Relaxed structures: P-62m TaN(10-11) on Pna21 MgGeN2(010)

2 cells of TaN(10-11) on 2 of MgGeN2(010), with [1-210] along [001]; the film is strained by +2.6% and −0.6% in the plane and −0.4% along its normal. The learned potential PET-MAD placed the film on the substrate, for up to three pairs of terminations. DFT then relaxed up to 6 Å on each side of the interface, with the rest of the substrate held and the rest of the film rigid, and the same atoms of each slab alone.

The interface (24 Ge, 24 Mg, 78 N and 30 Ta atoms), relaxed in r2SCAN+rVV10:
156
Lattice="5.1618 0 0 0 10.9811 0 0 0 44.8" pbc="T T F"
N 3.082 2.248 6.8
N 3.082 7.739 6.8
Mg 5.083 2.253 6.959
Mg 5.083 7.743 6.959
N 0.708 0.36 7.076
N 0.708 5.85 7.076
Ge 2.46 0.684 7.237
Ge 2.46 6.175 7.237
Mg 2.57 3.246 8.528
N 3.285 5.142 8.48
Mg 2.57 8.737 8.528
N 3.285 10.633 8.48
Ge 5.141 5.087 8.586
Ge 5.141 10.577 8.586
N 0.475 3.3 8.694
N 0.475 8.79 8.694
N 0.487 0.559 10.112
N 0.487 6.05 10.112
Ge 5.115 2.349 10.223
Ge 5.115 7.84 10.223
Mg 2.586 0.473 10.282
N 3.26 2.425 10.343
Mg 2.586 5.964 10.282
N 3.26 7.916 10.343
N 0.681 3.075 11.76
N 0.681 8.566 11.76
Ge 2.541 3.15 11.883
Mg 0 5.024 11.866
Ge 2.541 8.641 11.883
Mg 0 10.514 11.866
N 3.069 4.941 11.999
N 3.069 10.431 11.999
N 3.069 2.195 13.404
N 3.069 7.686 13.404
Ge 2.541 0.405 13.52
Mg 0 2.278 13.537
Ge 2.541 5.896 13.52
Mg 0 7.769 13.537
N 0.681 0.33 13.643
N 0.681 5.82 13.643
N 3.262 5.161 15.057
N 3.262 10.651 15.057
Mg 2.58 3.212 15.162
Ge 5.122 5.086 15.18
Mg 2.58 8.703 15.162
Ge 5.122 10.576 15.18
N 0.488 3.295 15.295
N 0.488 8.786 15.295
N 0.488 0.55 16.701
N 0.488 6.04 16.701
Mg 2.58 0.467 16.834
Ge 5.122 2.34 16.816
Mg 2.58 5.957 16.834
Ge 5.122 7.831 16.816
N 3.262 2.415 16.939
N 3.262 7.906 16.939
N 0.681 3.075 18.353
N 0.681 8.566 18.353
Ge 2.541 3.15 18.476
Mg 0 5.024 18.459
Ge 2.541 8.641 18.476
Mg 0 10.514 18.459
N 3.069 4.941 18.592
N 3.069 10.431 18.592
N 3.069 2.195 19.998
N 3.069 7.686 19.998
Ge 2.541 0.405 20.113
Mg 0 2.278 20.131
Ge 2.541 5.896 20.113
Mg 0 7.769 20.131
N 0.683 0.328 20.218
N 0.684 5.833 20.245
N 3.27 10.557 21.595
Mg 2.526 3.27 21.681
N 3.252 5.238 21.707
Ge 5.122 10.531 21.732
N 0.441 3.369 21.845
Ge 5.118 5.169 21.809
Mg 2.614 8.619 21.809
N 0.513 8.757 21.923
N 0.477 0.581 23.171
N 3.146 2.24 23.305
Ge 4.99 2.314 23.253
Mg 2.55 0.315 23.367
N 0.53 6.107 23.378
Ge 0.045 7.94 23.544
Mg 2.629 5.955 23.611
N 3.347 7.95 23.694
Ge 2.301 2.909 24.763
N 0.481 2.95 24.822
N 0.829 8.994 24.919
Mg 5.128 4.943 24.992
Mg 0.102 10.956 25.065
N 3.085 4.539 25.159
Ge 2.785 8.809 25.251
N 3.141 10.672 25.278
N 2.457 2.062 26.483
N 4.987 7.092 26.657
Ta 0.727 8.86 27.026
Ta 3.304 3.838 27.09
N 0.175 0.219 27.261
Ta 3.317 0.327 27.256
N 2.782 5.78 27.628
Ta 0.798 5.767 27.67
Ta 0.793 2.345 27.78
Ta 3.37 7.773 27.821
N 2.357 9.764 28.261
N 4.898 4.22 28.465
N 4.92 8.873 28.918
N 2.317 3.402 28.962
Ta 0.748 10.758 29.356
Ta 3.336 5.275 29.546
N 0.203 1.852 29.824
Ta 3.331 1.884 29.866
Ta 0.756 7.378 29.926
N 2.791 7.386 29.902
Ta 3.343 9.47 30.22
Ta 0.753 3.943 30.293
N 2.334 0.356 30.772
N 4.917 5.849 30.862
N 4.921 10.484 31.321
N 2.323 5.003 31.386
Ta 0.759 1.372 31.869
Ta 3.341 6.9 31.904
N 0.204 3.487 32.295
Ta 3.332 3.484 32.297
Ta 0.751 8.975 32.297
N 2.785 8.977 32.295
Ta 3.333 0.094 32.7
Ta 0.753 5.584 32.7
N 2.34 1.975 33.244
N 4.92 7.465 33.244
N 4.92 1.126 33.779
N 2.339 6.617 33.779
Ta 0.755 2.994 34.335
Ta 3.336 8.485 34.335
N 0.204 5.097 34.723
Ta 3.338 5.126 34.744
Ta 0.757 10.616 34.744
N 2.785 10.587 34.723
Ta 3.341 1.699 35.135
Ta 0.76 7.189 35.135
N 2.342 3.573 35.654
N 4.923 9.063 35.654
N 4.961 2.698 36.25
N 2.38 8.189 36.25
Ta 0.733 4.733 36.751
Ta 3.314 10.224 36.751
Ta 0.747 1.065 37.135
Ta 3.328 6.556 37.135
N 2.731 1.306 37.229
N 0.15 6.797 37.229
Ta 3.306 3.407 37.413
Ta 0.726 8.897 37.413
N 2.363 5.047 38.02
N 4.944 10.538 38.02

The strained slab of P-62m TaN(10-11) alone (30 N and 30 Ta atoms), relaxed in r2SCAN+rVV10:
60
Lattice="5.1618 0 0 0 10.9811 0 0 0 25.6" pbc="T T F"
N 2.349 1.905 7.109
N 4.93 7.395 7.109
Ta 3.295 3.545 7.662
Ta 0.714 9.035 7.662
N 0.15 0.213 7.929
N 2.731 5.704 7.929
Ta 3.315 0.394 7.989
Ta 0.734 5.884 7.989
Ta 0.707 2.28 8.319
Ta 3.288 7.771 8.319
N 4.925 4.28 8.892
N 2.344 9.771 8.892
N 2.322 3.396 9.446
N 4.902 8.886 9.446
Ta 3.326 5.275 9.957
Ta 0.745 10.766 9.957
N 0.2 1.883 10.374
Ta 3.329 1.875 10.385
Ta 0.748 7.366 10.385
N 2.781 7.373 10.374
Ta 0.746 3.971 10.766
Ta 3.327 9.461 10.766
N 2.322 0.354 11.326
N 4.903 5.845 11.326
N 2.322 5.004 11.856
N 4.903 10.494 11.856
Ta 0.749 1.393 12.389
Ta 3.329 6.884 12.389
N 0.192 3.49 12.798
Ta 3.32 3.488 12.8
Ta 0.739 8.978 12.8
N 2.772 8.981 12.798
Ta 3.321 0.097 13.203
Ta 0.74 5.588 13.203
N 2.327 1.978 13.747
N 4.908 7.469 13.747
N 4.907 1.13 14.282
N 2.326 6.62 14.282
Ta 0.743 2.998 14.838
Ta 3.324 8.488 14.838
N 0.192 5.1 15.226
Ta 3.326 5.129 15.247
Ta 0.745 10.62 15.247
N 2.773 10.591 15.226
Ta 3.329 1.702 15.638
Ta 0.748 7.193 15.638
N 2.33 3.576 16.157
N 4.911 9.067 16.157
N 4.949 2.702 16.753
N 2.368 8.192 16.753
Ta 0.721 4.737 17.254
Ta 3.302 10.227 17.254
Ta 0.735 1.069 17.637
Ta 3.316 6.56 17.637
N 2.719 1.31 17.732
N 0.138 6.8 17.732
Ta 3.294 3.41 17.916
Ta 0.713 8.901 17.916
N 2.351 5.051 18.523
N 4.932 10.541 18.523

The interface (24 Ge, 24 Mg, 78 N and 30 Ta atoms), relaxed in r2SCAN+rVV10:
156
Lattice="5.1618 0 0 0 10.9811 0 0 0 44.8" pbc="T T F"
N 0.663 3.072 6.759
N 0.663 8.562 6.759
Mg 5.101 4.936 6.909
Mg 5.101 10.427 6.909
N 3.093 4.948 7.043
N 3.093 10.438 7.043
Ge 2.328 3.316 7.176
Ge 2.328 8.806 7.176
N 3.085 2.194 8.413
N 3.085 7.685 8.413
Ge 2.533 0.418 8.528
Mg 5.147 2.266 8.508
Ge 2.533 5.909 8.528
Mg 5.147 7.757 8.508
N 0.681 0.328 8.647
N 0.681 5.818 8.647
N 3.261 5.176 10.068
N 3.261 10.666 10.068
Mg 2.581 3.223 10.208
Ge 5.119 5.089 10.193
Mg 2.581 8.714 10.208
Ge 5.119 10.579 10.193
N 0.478 3.295 10.303
N 0.478 8.786 10.303
N 0.488 0.55 11.712
N 0.488 6.04 11.712
Mg 2.58 0.467 11.845
Ge 5.122 2.34 11.828
Mg 2.58 5.957 11.845
Ge 5.122 7.831 11.828
N 3.262 2.415 11.95
N 3.262 7.906 11.95
N 0.681 3.075 13.365
N 0.681 8.566 13.365
Ge 2.541 3.15 13.487
Mg 0 5.024 13.47
Ge 2.541 8.641 13.487
Mg 0 10.514 13.47
N 3.069 4.941 13.603
N 3.069 10.431 13.603
N 3.069 2.195 15.009
N 3.069 7.686 15.009
Ge 2.541 0.405 15.124
Mg 0 2.278 15.142
Ge 2.541 5.896 15.124
Mg 0 7.769 15.142
N 0.681 0.33 15.247
N 0.681 5.82 15.247
N 3.262 5.161 16.661
N 3.262 10.651 16.661
Mg 2.58 3.212 16.766
Ge 5.122 5.086 16.784
Mg 2.58 8.703 16.766
Ge 5.122 10.576 16.784
N 0.488 3.295 16.899
N 0.488 8.786 16.899
N 0.488 0.55 18.305
N 0.488 6.04 18.305
Mg 2.58 0.467 18.438
Ge 5.122 2.34 18.421
Mg 2.58 5.957 18.438
Ge 5.122 7.831 18.421
N 3.262 2.415 18.544
N 3.262 7.906 18.544
N 0.681 3.075 19.958
N 0.681 8.566 19.958
Ge 2.541 3.15 20.08
Mg 0 5.024 20.063
Ge 2.541 8.641 20.08
Mg 0 10.514 20.063
N 3.066 4.939 20.24
N 3.068 10.427 20.155
Ge 2.498 0.429 21.635
N 3.037 2.224 21.648
N 3.092 7.654 21.586
N 0.652 0.402 21.711
Mg 0.012 7.745 21.73
Mg 5.147 2.349 21.751
Ge 2.559 5.872 21.79
N 0.699 5.815 21.929
N 3.213 10.574 23.096
Ge 5.051 10.603 23.189
Mg 2.598 8.64 23.314
N 3.288 5.197 23.395
N 0.529 8.87 23.41
Mg 2.569 3.2 23.547
N 0.436 3.364 23.531
Ge 0.004 5.179 23.537
N 0.394 0.553 24.611
Mg 2.343 0.273 24.767
Ge 5.097 2.237 24.979
N 0.655 6.34 25.007
N 3.355 8.039 25.141
Ge 0.098 8.168 25.063
Mg 2.758 6.05 25.217
N 3.163 2.042 25.545
N 4.462 4.793 26.602
N 2.207 10.45 26.63
Ta 3.132 8.713 26.981
Ta 0.474 3.278 27.202
Ta 3.136 1.1 27.341
Ta 0.443 6.379 27.275
N 5.124 1.108 27.52
N 2.43 6.57 27.45
Ta 0.537 10.029 27.796
Ta 2.986 4.553 27.917
N 4.684 7.988 28.301
N 2.097 2.598 28.394
N 2.058 8.912 28.912
N 4.613 3.415 29.004
Ta 3.045 7.06 29.445
Ta 0.48 1.539 29.493
Ta 0.444 4.95 29.926
N 2.479 4.962 29.919
Ta 3.054 10.403 29.905
N 5.084 10.414 29.86
Ta 0.475 8.324 30.235
Ta 3.059 2.836 30.291
N 2.06 0.949 30.836
N 4.622 6.474 30.827
N 4.633 1.803 31.38
N 2.043 7.317 31.36
Ta 3.05 5.441 31.901
Ta 0.475 10.905 31.897
Ta 0.463 3.336 32.307
N 2.496 3.333 32.305
Ta 3.044 8.826 32.307
N 5.077 8.824 32.305
Ta 3.045 1.236 32.709
Ta 0.464 6.726 32.709
N 4.632 4.845 33.254
N 2.051 10.336 33.254
N 4.631 0.203 33.789
N 2.05 5.694 33.789
Ta 3.047 3.826 34.345
Ta 0.467 9.316 34.345
N 2.496 1.723 34.733
N 5.077 7.214 34.733
Ta 0.468 1.694 34.754
Ta 3.049 7.185 34.754
Ta 0.472 5.121 35.145
Ta 3.053 10.612 35.145
N 4.634 3.247 35.664
N 2.053 8.738 35.664
N 2.091 4.122 36.259
N 4.672 9.612 36.259
Ta 3.025 2.087 36.761
Ta 0.444 7.577 36.761
Ta 0.458 0.264 37.144
Ta 3.039 5.754 37.144
N 2.442 0.023 37.239
N 5.023 5.514 37.239
Ta 0.437 3.413 37.423
Ta 3.018 8.904 37.423
N 4.655 1.773 38.03
N 2.074 7.264 38.03
